Relaxed structures: Fm-3m NaCl(110) on Ibam Ba2ZnAs2(010)

6 cells of NaCl(110) on 3 of Ba2ZnAs2(010), with [1-1-2] along [100]; the film is strained by +2.1% and +1.2% in the plane and −1.2% along its normal. The learned potential PET-MAD placed the film on the substrate, for up to three pairs of terminations. DFT then relaxed up to 6 Å on each side of the interface, with the rest of the substrate held and the rest of the film rigid, and the same atoms of each slab alone.

The strained slab of Fm-3m NaCl(110) alone (60 Cl and 60 Na atoms), relaxed in r2SCAN+rVV10:
120
Lattice="0 6.8807 0 -19.6289 0 0 0 0 30.72" pbc="T T F"
Cl -11.492 1.364 6.616
Cl -1.681 1.363 6.615
Cl -14.763 3.656 6.615
Cl -4.952 3.658 6.617
Cl -18.036 5.948 6.615
Cl -8.222 5.951 6.618
Na -16.405 1.37 6.804
Na -6.594 1.367 6.807
Na -9.866 3.656 6.808
Na -0.053 3.651 6.806
Na -3.325 5.949 6.807
Na -13.132 5.96 6.806
Na -9.855 0.218 8.492
Na -0.041 0.215 8.486
Na -13.132 2.512 8.487
Na -3.316 2.514 8.487
Na -16.401 4.805 8.488
Na -6.588 4.806 8.495
Cl -14.767 0.223 8.586
Cl -4.954 0.223 8.588
Cl -18.04 2.511 8.588
Cl -8.226 2.514 8.59
Cl -11.498 4.806 8.587
Cl -1.685 4.806 8.586
Na -16.404 1.366 10.544
Cl -11.493 1.365 10.502
Na -6.588 1.369 10.544
Cl -1.682 1.367 10.501
Cl -14.766 3.661 10.502
Na -9.864 3.656 10.545
Cl -4.953 3.662 10.503
Na -0.048 3.659 10.545
Cl -18.039 5.953 10.5
Na -13.132 5.953 10.544
Cl -8.223 5.952 10.502
Na -3.317 5.958 10.544
Cl -14.766 0.22 12.452
Na -9.859 0.22 12.452
Cl -4.952 0.22 12.452
Na -0.044 0.22 12.452
Cl -18.037 2.514 12.452
Na -13.13 2.514 12.452
Cl -8.223 2.514 12.452
Na -3.316 2.514 12.452
Na -16.402 4.807 12.452
Cl -11.495 4.807 12.452
Na -6.587 4.807 12.452
Cl -1.68 4.807 12.452
Na -16.402 1.367 14.392
Cl -11.495 1.367 14.392
Na -6.587 1.367 14.392
Cl -1.68 1.367 14.392
Cl -14.766 3.66 14.392
Na -9.859 3.66 14.392
Cl -4.952 3.66 14.392
Na -0.044 3.66 14.392
Cl -18.037 5.954 14.392
Na -13.13 5.954 14.392
Cl -8.223 5.954 14.392
Na -3.316 5.954 14.392
Cl -14.766 0.22 16.332
Na -9.859 0.22 16.332
Cl -4.952 0.22 16.332
Na -0.044 0.22 16.332
Cl -18.037 2.514 16.332
Na -13.13 2.514 16.332
Cl -8.223 2.514 16.332
Na -3.316 2.514 16.332
Na -16.402 4.807 16.332
Cl -11.495 4.807 16.332
Na -6.587 4.807 16.332
Cl -1.68 4.807 16.332
Na -16.402 1.367 18.272
Cl -11.495 1.367 18.272
Na -6.587 1.367 18.272
Cl -1.68 1.367 18.272
Cl -14.766 3.66 18.272
Na -9.859 3.66 18.272
Cl -4.952 3.66 18.272
Na -0.044 3.66 18.272
Cl -18.037 5.954 18.272
Na -13.13 5.954 18.272
Cl -8.223 5.954 18.272
Na -3.316 5.954 18.272
Cl -14.766 0.221 20.226
Na -9.863 0.221 20.18
Cl -4.951 0.221 20.226
Na -0.048 0.221 20.18
Cl -18.037 2.514 20.226
Na -13.134 2.514 20.18
Cl -8.223 2.514 20.226
Na -3.32 2.514 20.18
Na -16.405 4.808 20.18
Cl -11.494 4.808 20.226
Na -6.591 4.808 20.18
Cl -1.68 4.808 20.226
Cl -11.495 1.37 22.137
Cl -1.681 1.37 22.137
Cl -14.767 3.663 22.137
Cl -4.952 3.663 22.137
Cl -18.038 5.957 22.137
Cl -8.224 5.957 22.137
Na -16.398 1.371 22.227
Na -6.583 1.371 22.227
Na -9.855 3.664 22.227
Na -0.041 3.664 22.227
Na -13.126 5.958 22.227
Na -3.312 5.958 22.227
Na -9.861 0.225 23.913
Na -0.046 0.225 23.913
Na -13.132 2.518 23.913
Na -3.318 2.518 23.913
Na -16.404 4.812 23.913
Na -6.589 4.812 23.913
Cl -14.765 0.221 24.105
Cl -4.95 0.221 24.105
Cl -18.036 2.514 24.105
Cl -8.222 2.514 24.105
Cl -11.493 4.808 24.105
Cl -1.679 4.808 24.105
